Relaxed structures: P63/mmc Mg(0001) on P63/mcm Zr5Al3C(0001)

7 cells of Mg(0001) on 1 of Zr5Al3C(0001), with [5-4-10] along [11-20]; the film is strained by −0.2% and −0.2% in the plane and +0.2% along its normal. The learned potential PET-MAD placed the film on the substrate, for up to three pairs of terminations. DFT then relaxed up to 6 Å on each side of the interface, with the rest of the substrate held and the rest of the film rigid, and the same atoms of each slab alone.

The interface (Al15C5Mg35Zr25), relaxed in r2SCAN+rVV10:
80
Lattice="8.2969 0 0 -4.1485 7.1853 0 0 0 38.4" pbc="T T F"
Al -1.653 2.865 6.733
Al 2.497 4.323 6.738
Al -0.843 7.184 6.721
Zr 6.385 0.004 6.854
Zr 0.958 1.658 6.854
Zr -3.192 5.537 6.855
Zr 4.149 2.39 7.888
Zr 0.002 4.794 7.892
C 0 0.001 7.997
Al 4.908 0.002 9.394
Al 1.698 2.941 9.389
Al -2.452 4.246 9.388
Zr 1.857 0.001 9.521
Zr -0.925 1.609 9.525
Zr 3.224 5.58 9.526
C 0.003 0.001 10.883
Zr 4.15 2.397 10.896
Zr -0.001 4.788 10.895
Al 3.324 0 12.305
Zr 6.44 0 12.305
Zr 0.928 1.608 12.305
Al -1.662 2.879 12.305
Al 2.486 4.306 12.305
Zr -3.22 5.577 12.305
C 0 0 13.709
Zr 4.149 2.395 13.709
Zr 0 4.79 13.709
Al 4.964 0 15.133
Zr 7.371 1.593 15.122
Al 1.664 2.877 15.123
Al 5.806 4.296 15.139
Zr 3.226 5.589 15.123
Zr -2.308 7.181 15.127
Zr -0.001 4.793 16.541
C 4.144 7.184 16.516
Zr 4.146 2.397 16.563
Zr 6.425 0.017 17.928
Zr 0.929 1.612 17.943
Al -1.682 2.929 17.873
Al 2.466 4.29 17.874
Zr 5.075 5.576 17.936
Al -0.771 7.181 17.873
C 0.023 0.017 19.279
Zr 4.137 2.399 19.313
Zr 0.016 4.797 19.331
Mg -0.866 1.727 20.486
Mg 3.095 5.581 20.463
Mg -2.216 7.078 20.485
Mg 4.916 0.263 21.256
Mg 1.932 2.812 21.266
Mg 5.587 4.134 21.262
Mg -0.026 4.791 22.137
Mg 0.002 0.01 23.449
Mg 3.004 0.964 23.712
Mg 5.984 2.127 23.701
Mg 3.484 4.115 23.751
Mg 0.639 2.938 24.172
Mg -1.933 5.167 24.173
Mg 1.296 6.27 24.161
Mg 4.729 0.672 26.579
Mg -0.604 1.699 26.579
Mg 2.359 2.725 26.579
Mg 5.322 3.752 26.579
Mg -0.012 4.778 26.579
Mg 2.951 5.805 26.579
Mg -2.382 6.831 26.579
Mg 2.951 1.012 29.178
Mg 5.915 2.039 29.178
Mg 0.581 3.065 29.178
Mg 3.544 4.092 29.178
Mg -1.79 5.118 29.178
Mg 1.174 6.145 29.178
Mg 4.137 7.171 29.178
Mg 4.73 0.672 31.798
Mg -0.604 1.698 31.798
Mg 2.359 2.725 31.798
Mg 5.322 3.751 31.798
Mg -0.012 4.778 31.798
Mg 2.952 5.804 31.798
Mg -2.382 6.831 31.798

The strained slab of P63/mmc Mg(0001) alone (Mg35), relaxed in r2SCAN+rVV10:
35
Lattice="8.2969 0 0 -4.1485 7.1853 0 0 0 24" pbc="T T F"
Mg 4.726 0.695 6.746
Mg -0.608 1.722 6.746
Mg 2.356 2.749 6.746
Mg 5.319 3.775 6.746
Mg -0.015 4.801 6.745
Mg 2.948 5.828 6.745
Mg -2.386 6.854 6.746
Mg 0.01 0.001 9.412
Mg 2.973 1.028 9.412
Mg 5.936 2.054 9.412
Mg 0.602 3.081 9.412
Mg 3.566 4.107 9.412
Mg -1.768 5.134 9.412
Mg 1.195 6.16 9.412
Mg 4.738 0.686 11.999
Mg -0.596 1.713 11.999
Mg 2.367 2.739 11.999
Mg 5.33 3.766 11.999
Mg -0.003 4.792 11.999
Mg 2.96 5.819 11.999
Mg -2.374 6.845 11.999
Mg 8.294 -0.001 14.599
Mg 2.96 1.026 14.599
Mg 5.923 2.052 14.599
Mg 0.589 3.079 14.599
Mg 3.552 4.105 14.599
Mg -1.781 5.132 14.599
Mg 1.182 6.158 14.599
Mg 4.738 0.686 17.218
Mg -0.596 1.712 17.218
Mg 2.367 2.739 17.218
Mg 5.33 3.765 17.218
Mg -0.003 4.792 17.218
Mg 2.96 5.818 17.218
Mg -2.374 6.844 17.218

The interface (Al15C5Mg35Zr25), relaxed in r2SCAN+rVV10:
80
Lattice="8.2969 0 0 -4.1485 7.1853 0 0 0 38.4" pbc="T T F"
Zr 4.165 2.409 6.584
Zr -0.017 4.783 6.585
C -4.147 7.183 7.611
Al 3.339 0.003 7.945
Al 2.476 4.295 7.947
Zr 6.237 0.003 8.026
Zr 1.031 1.785 8.03
Al -1.668 2.89 7.979
Zr -3.115 5.398 8.029
C -4.147 7.182 9.147
Zr 4.141 2.394 9.31
Zr 0.005 4.798 9.309
Zr 1.872 0.001 10.722
Al 4.955 0.002 10.741
Zr -0.933 1.618 10.725
Al 1.67 2.898 10.741
Al -2.474 4.287 10.739
Zr 3.216 5.566 10.724
C 0 0 12.11
Zr 4.149 2.395 12.11
Zr 0 4.79 12.11
Al 3.324 0 13.514
Zr 6.44 0 13.514
Zr 0.928 1.608 13.514
Al -1.662 2.879 13.514
Al 2.486 4.306 13.514
Zr -3.22 5.577 13.514
Zr 4.125 2.398 14.942
Zr 0.012 4.772 14.929
C 0.003 0.005 14.955
Zr 1.891 0.011 16.292
Zr 7.348 1.636 16.294
Al -2.434 4.293 16.349
Zr 3.215 5.547 16.281
Al 1.651 2.931 16.399
Al 0.794 7.131 16.362
Zr 4.188 2.373 17.769
C 4.144 7.176 17.792
Zr -0.015 4.798 18.038
Zr 0.936 1.645 18.926
Zr -3.179 5.54 18.913
Zr 2.256 7.168 18.938
Al 2.538 4.261 19.099
Al 3.322 0.059 19.159
Al 6.604 2.852 19.167
Mg 4.139 2.409 20.872
Mg 1.101 3.449 21.45
Mg -1.766 4.524 21.483
Mg 3.524 5.536 21.543
Mg 0.616 6.481 21.503
Mg 1.75 0.32 21.572
Mg 7.162 1.386 21.576
Mg 3.563 0.686 24.028
Mg 5.89 2.738 24.017
Mg 2.953 3.732 23.996
Mg 0.58 1.7 24.107
Mg -0.022 4.769 24.05
Mg -2.987 5.81 24.113
Mg 2.368 6.822 24.108
Mg 1.765 0.342 26.63
Mg 7.098 1.368 26.63
Mg 4.135 2.394 26.63
Mg 1.172 3.421 26.63
Mg -1.791 4.447 26.63
Mg 3.543 5.474 26.63
Mg 0.579 6.5 26.63
Mg 3.54 0.685 29.229
Mg 0.577 1.711 29.229
Mg 5.911 2.738 29.229
Mg 2.948 3.764 29.229
Mg -0.016 4.791 29.229
Mg -2.979 5.817 29.229
Mg 2.355 6.844 29.229
Mg 1.764 0.342 31.849
Mg 7.098 1.368 31.849
Mg 4.135 2.395 31.849
Mg 1.171 3.421 31.849
Mg -1.792 4.448 31.849
Mg 3.542 5.474 31.849
Mg 0.579 6.501 31.849
